Relaxed surfaces of YSc2 (P6/mmm)

Miller indices refer to the conventional cell with roughly a = 5.4 Å, c = 3.3 Å. A slab's termination, or an adsorbate's site, needn't be the most stable one. Unless it was free, the lattice is the bulk crystal's, which may come from another functional.

A (10-11) slab (8 Sc and 4 Y atoms, net moment 1.8 μB), relaxed in r2SCAN:
12
Lattice="5.3903 0 0 -2.6952 5.7072 0 0 0 24.3615" pbc="T T F"
Sc 0 3.643 7.875
Y 2.695 5.657 8.232
Sc 2.695 2.23 8.675
Sc 0 5.495 10.435
Y 0 1.968 10.774
Sc 2.695 4.223 11.268
Sc 2.695 1.706 13.093
Y 0 3.961 13.588
Sc 0 0.434 13.926
Sc 2.695 3.699 15.687
Y 2.695 0.272 16.13
Sc 0 2.286 16.486

A (11-20) slab (16 Sc and 8 Y atoms), relaxed in r2SCAN:
24
Lattice="6.7169 0 0 0 9.2289 0 0 0 23.3855" pbc="T T F"
Sc 1.679 3.068 7.724
Sc 5.038 3.068 7.724
Sc 1.679 6.161 7.724
Sc 5.038 6.161 7.724
Y 0 0 7.89
Y 3.358 0 7.89
Y 0 4.614 10.291
Y 3.358 4.614 10.291
Sc 1.679 1.523 10.362
Sc 5.038 1.523 10.362
Sc 1.679 7.706 10.362
Sc 5.038 7.706 10.362
Sc 1.679 3.091 13.024
Sc 5.038 3.091 13.024
Sc 1.679 6.138 13.024
Sc 5.038 6.138 13.024
Y 0 0 13.094
Y 3.358 0 13.094
Y 0 4.614 15.496
Y 3.358 4.614 15.496
Sc 1.679 1.546 15.662
Sc 5.038 1.546 15.662
Sc 1.679 7.683 15.662
Sc 5.038 7.683 15.662

A (20-21) slab (24 Sc and 12 Y atoms), relaxed in r2SCAN:
36
Lattice="8.6123 0 0 3.3737 10.1414 0 0 0 25.5092" pbc="T T F"
Sc 8.437 0.13 7.89
Sc 10.124 5.2 7.89
Y 3.519 1.741 8.087
Y 5.206 6.812 8.087
Sc 6.686 3.519 8.305
Sc 8.373 8.59 8.305
Sc 6.235 0.87 9.851
Sc 7.922 5.941 9.851
Y 9.439 2.62 9.958
Y 11.126 7.691 9.958
Sc 3.847 4.45 10.071
Sc 5.534 9.52 10.071
Sc 3.644 1.724 11.558
Sc 5.33 6.794 11.558
Y 6.738 3.503 11.814
Y 8.425 8.574 11.814
Sc 8.191 0.206 12.091
Sc 9.877 5.276 12.091
Sc 0.998 2.566 13.418
Sc 2.685 7.637 13.418
Y 4.138 4.339 13.695
Y 5.824 9.41 13.695
Sc 5.545 1.048 13.951
Sc 7.232 6.119 13.951
Sc 7.029 3.393 15.439
Sc 8.716 8.463 15.439
Y 8.362 0.151 15.551
Y 10.049 5.222 15.551
Sc 2.954 1.901 15.658
Sc 4.641 6.972 15.658
Sc 4.189 4.323 17.205
Sc 5.876 9.394 17.205
Y 5.67 1.03 17.422
Y 7.357 6.101 17.422
Sc 9.364 2.642 17.619
Sc 11.051 7.713 17.619

A (11-22) slab (32 Sc and 16 Y atoms), relaxed in r2SCAN:
48
Lattice="9.2289 0 0 0 12.7019 0 0 0 25.2766" pbc="T T F"
Y 4.614 2.353 7.761
Y 4.614 8.704 7.761
Sc 3.095 5.403 7.864
Sc 6.134 5.403 7.864
Sc 3.095 11.754 7.864
Sc 6.134 11.754 7.864
Sc 1.594 1.421 9.216
Sc 7.635 1.421 9.216
Y 0 4.706 9.155
Sc 1.594 7.772 9.216
Sc 7.635 7.772 9.216
Y 0 11.056 9.155
Y 4.614 0.569 10.484
Sc 3.094 3.691 10.523
Sc 6.135 3.691 10.523
Y 4.614 6.92 10.484
Sc 3.094 10.042 10.523
Sc 6.135 10.042 10.523
Y 0 2.796 11.87
Sc 1.534 5.957 11.929
Sc 7.695 5.957 11.929
Y 0 9.147 11.87
Sc 1.534 12.308 11.929
Sc 7.695 12.308 11.929
Sc 3.08 1.929 13.348
Sc 6.149 1.929 13.348
Sc 3.08 8.279 13.348
Sc 6.149 8.279 13.348
Y 4.614 5.089 13.407
Y 4.614 11.44 13.407
Y 0 0.965 14.793
Sc 1.521 4.194 14.754
Sc 7.708 4.194 14.754
Y 0 7.316 14.793
Sc 1.521 10.545 14.754
Sc 7.708 10.545 14.754
Sc 3.021 0.113 16.061
Sc 6.208 0.113 16.061
Y 4.614 3.18 16.121
Sc 3.021 6.464 16.061
Sc 6.208 6.464 16.061
Y 4.614 9.531 16.121
Sc 1.52 2.483 17.412
Sc 7.709 2.483 17.412
Sc 1.52 8.834 17.412
Sc 7.709 8.834 17.412
Y 0 5.532 17.515
Y 0 11.883 17.515
